Relaxed structures from a DFT study of the aqueous cleavage of the B-O bond of B(OH)2-OSi(OH)3 (a cluster model of borosilicate glass) by water (helped by NH4⁺); 3 further explicit waters

They can include metastable forms and fragments. Learned potentials proposed many of the starting structures.

The reactants' complex (1 B, 17 H, 1 N, 10 O and 1 Si atoms, charge +1, singlet), relaxed in B3LYP-D4 in a continuum of water:
30
pbc="F F F"
O -1.004 -2.901 1.588
Si -0.29 -1.76 0.668
O 0.505 -0.725 1.658
O -1.447 -1.029 -0.218
O 0.731 -2.433 -0.403
B 1.503 -2.238 -1.526
O 2.224 -1.109 -1.772
O 1.581 -3.231 -2.472
O -3.168 0.537 1.06
N -0.464 0.932 -2.052
O 0.43 2.666 -0.005
O -0.913 1.654 2.163
O 2.281 0.704 0.255
H -0.498 -3.322 2.3
H 1.249 -0.208 1.243
H -2.145 -0.476 0.242
H 2.24 -0.438 -1.048
H 1.03 -3.998 -2.256
H -0.158 1.68 -1.39
H -3.633 1.149 0.469
H 0.354 0.558 -2.546
H -1.13 1.31 -2.733
H -2.484 1.082 1.518
H -0.906 0.169 -1.499
H -0.088 2.47 0.814
H 0.555 3.626 -0.034
H -0.411 0.808 2.183
H -0.852 2.024 3.058
H 1.758 1.536 0.135
H 3.149 0.962 0.599

The products' complex (1 B, 17 H, 1 N, 10 O and 1 Si atoms, charge +1, singlet), relaxed in B3LYP-D4 in a continuum of water:
30
pbc="F F F"
O -0.26 0.502 -1.657
Si -0.278 1.915 -0.813
O 0.358 3.155 -1.664
O -1.814 2.356 -0.537
O 0.602 1.708 0.561
B 3.158 -0.498 -0.513
O 4.35 -1.113 -0.786
O 3.084 0.577 0.314
O -3.081 0.454 0.931
N -0.065 -2.006 0.8
O -2.23 -1.333 -0.946
O -0.765 0.261 2.371
O 2.007 -1.01 -1.099
H 0.54 -0.062 -1.542
H 1.234 3.06 -2.065
H -2.377 1.745 0.004
H 5.106 -0.697 -0.345
H 2.184 0.968 0.42
H -2.985 -0.287 0.283
H -4.016 0.487 1.183
H -0.221 -1.285 1.534
H 0.093 -2.924 1.225
H -0.903 -2.025 0.186
H 0.162 1.206 1.301
H -2.728 -1.784 -1.644
H -1.626 -0.699 -1.397
H -1.699 0.346 2.062
H -0.763 0.465 3.319
H 0.75 -1.736 0.224
H 2.18 -1.744 -1.71

An intermediate (1 B, 17 H, 1 N, 10 O and 1 Si atoms, charge +1, singlet), relaxed in B3LYP-D4 in a continuum of water:
30
pbc="F F F"
O -0.249 0.291 2.249
Si 0.214 -1.135 1.551
O -0.65 -2.296 2.322
O 1.795 -1.45 1.8
O -0.186 -1.032 0.005
B 0.047 -0.408 -1.277
O 0.053 1.149 -1.101
O 1.349 -0.676 -1.867
O -1.077 -0.753 -2.123
N -3.301 -0.362 -0.521
O -1.839 1.788 0.636
O 2.18 2.16 -0.02
O 3.33 -0.296 -0.103
H -0.085 0.43 3.193
H -0.415 -3.223 2.169
H 2.45 -1.058 1.168
H 0.905 1.551 -0.708
H 1.378 -1.575 -2.224
H -1.01 -0.358 -3.004
H -2.991 0.48 0.005
H -3.408 -1.151 0.125
H -4.196 -0.18 -0.986
H -2.552 -0.578 -1.227
H -1.347 1.394 1.396
H -0.702 1.473 -0.524
H -2.028 2.709 0.868
H 2.791 1.383 0.001
H 2.618 2.821 -0.579
H 4.213 -0.595 -0.367
H 2.713 -0.502 -0.857

An intermediate (1 B, 17 H, 1 N, 10 O and 1 Si atoms, charge +1, singlet), relaxed in B3LYP-D4 in a continuum of water:
30
pbc="F F F"
O 2.808 1.392 1.233
Si 2.279 0.158 0.296
O 2.188 0.8 -1.222
O 3.306 -1.114 0.372
O 0.785 -0.318 0.694
B 0.148 -1.662 0.516
O 1.146 -2.653 0.926
O -1.102 -1.718 1.274
O -3.064 -0.111 0.404
N -1.005 1.825 0.993
O -0.217 2.027 -1.801
O -0.262 -1.873 -0.904
O -1.726 -0.095 -1.823
H 3.043 1.209 2.155
H 2.983 1.183 -1.623
H 2.8 -1.944 0.543
H 0.854 -3.555 0.734
H -0.934 -1.59 2.218
H -2.434 -0.781 0.795
H -3.954 -0.49 0.463
H -0.349 1.012 1.047
H -1.97 1.457 0.999
H -0.831 2.296 0.09
H -0.86 2.472 1.773
H 0.698 1.671 -1.697
H -0.2 2.606 -2.578
H 0.49 -2.094 -1.472
H -1.184 0.761 -1.869
H -2.375 -0.01 -1.048
H -1.059 -0.863 -1.487

A reactant or product on its own (12 H, 1 N and 4 O atoms, charge +1, singlet), relaxed in B3LYP-D4 in a continuum of water:
17
pbc="F F F"
O 2.099 1.212 -0.168
O -0.991 -1.999 0.243
O -0.407 2.285 -0.251
O -2.175 0.243 -0.926
N 1.566 -1.225 1.107
H 2.428 1.11 -1.074
H 1.205 1.631 -0.261
H -1.578 -2.308 0.95
H -1.453 -1.225 -0.154
H -0.532 3.026 -0.864
H -1.063 1.605 -0.53
H -3.076 0.41 -0.605
H -2.274 0.124 -1.885
H 1.597 -1.082 2.122
H 0.602 -1.534 0.824
H 2.248 -1.948 0.854
H 1.805 -0.325 0.617
